Relaxed point defects in LuSi (Cmcm)

Each is one defect in a periodic cell, named by the atoms that it adds and removes. Nearby atoms may have rearranged, and its site needn't be the most stable one. Unless it was free, the lattice is the bulk crystal's, which may come from another functional.

One Lu vacancy (Lu23Si24), relaxed in r2SCAN:
47
Lattice="0 -10.231 0 6.2032 5.1155 -7.4992 6.2032 -5.1155 7.4992" pbc="T T T"
Si 6.203 -0.728 -6.562
Lu 6.203 -6.5 -4.692
Si 4.174 -4.336 -4.715
Si 8.232 -4.336 -4.715
Lu 4.153 -1.452 -4.706
Lu 8.253 -1.452 -4.706
Si 6.203 0.835 -4.68
Si 4.113 -5.913 -2.81
Si 8.293 -5.913 -2.81
Lu 6.203 -3.682 -2.794
Si 6.203 -0.812 -2.836
Lu 4.128 1.44 -2.81
Lu 8.279 1.44 -2.81
Si 2.029 -9.451 -0.909
Si 10.377 -9.451 -0.909
Si 6.203 -9.421 -0.948
Lu 2.05 -6.567 -0.919
Lu 6.203 -6.56 -0.949
Lu 10.357 -6.567 -0.919
Si 4.132 -4.318 -0.935
Si 8.274 -4.318 -0.935
Lu 4.143 -1.44 -0.935
Lu 8.263 -1.44 -0.935
Lu 4.164 -8.799 0.937
Lu 8.242 -8.799 0.937
Si 4.129 -5.933 0.937
Si 8.277 -5.933 0.937
Lu 2.067 -3.656 0.937
Lu 6.203 -3.687 0.937
Lu 10.34 -3.656 0.937
Si 2.078 -0.796 0.937
Si 6.203 -0.795 0.937
Si 10.328 -0.796 0.937
Lu 4.143 -11.671 2.81
Lu 8.263 -11.671 2.81
Si 6.203 -9.421 2.823
Lu 6.203 -6.56 2.823
Si 4.132 -4.318 2.809
Si 8.274 -4.318 2.809
Si 6.203 -11.043 4.71
Lu 4.128 -8.791 4.685
Lu 8.279 -8.791 4.685
Si 4.113 -5.913 4.685
Si 8.293 -5.913 4.685
Lu 6.203 -3.682 4.669
Si 6.203 -9.396 6.555
Lu 6.203 -6.5 6.567

One Si vacancy (Lu24Si23), relaxed in r2SCAN:
47
Lattice="0 -10.231 0 6.2032 5.1155 -7.4992 6.2032 -5.1155 7.4992" pbc="T T T"
Lu 6.203 -3.719 -6.562
Lu 6.203 -6.57 -4.67
Si 4.135 -4.319 -4.68
Si 8.272 -4.319 -4.68
Lu 4.18 -1.438 -4.672
Lu 8.226 -1.438 -4.672
Si 6.203 0.765 -4.677
Si 4.127 -5.926 -2.798
Si 8.279 -5.926 -2.798
Lu 6.203 -3.676 -2.812
Si 6.203 -0.786 -2.785
Lu 4.155 1.44 -2.805
Lu 8.251 1.44 -2.805
Lu 2.023 -6.554 -0.953
Lu 10.384 -6.554 -0.953
Si 2.068 -9.435 -0.944
Si 6.203 -9.42 -0.9
Si 10.338 -9.435 -0.944
Lu 6.203 -6.532 -0.908
Si 4.121 -4.306 -0.938
Si 8.285 -4.306 -0.938
Lu 4.133 -1.439 -0.945
Lu 8.273 -1.439 -0.945
Lu 4.116 -8.781 0.937
Lu 8.29 -8.781 0.937
Si 4.087 -5.906 0.937
Si 8.32 -5.906 0.937
Lu 2.033 -3.687 0.937
Lu 6.203 -3.67 0.937
Lu 10.374 -3.687 0.937
Si 2.063 -0.811 0.937
Si 6.203 -0.79 0.937
Si 10.343 -0.811 0.937
Lu 4.133 -11.67 2.82
Lu 8.273 -11.67 2.82
Si 6.203 -9.42 2.775
Lu 6.203 -6.532 2.783
Si 4.121 -4.306 2.813
Si 8.285 -4.306 2.813
Si 6.203 -11.017 4.66
Lu 4.155 -8.791 4.68
Lu 8.251 -8.791 4.68
Si 4.127 -5.926 4.673
Si 8.279 -5.926 4.673
Lu 6.203 -3.676 4.687
Lu 6.203 -6.57 6.545
Si 6.203 -9.466 6.552
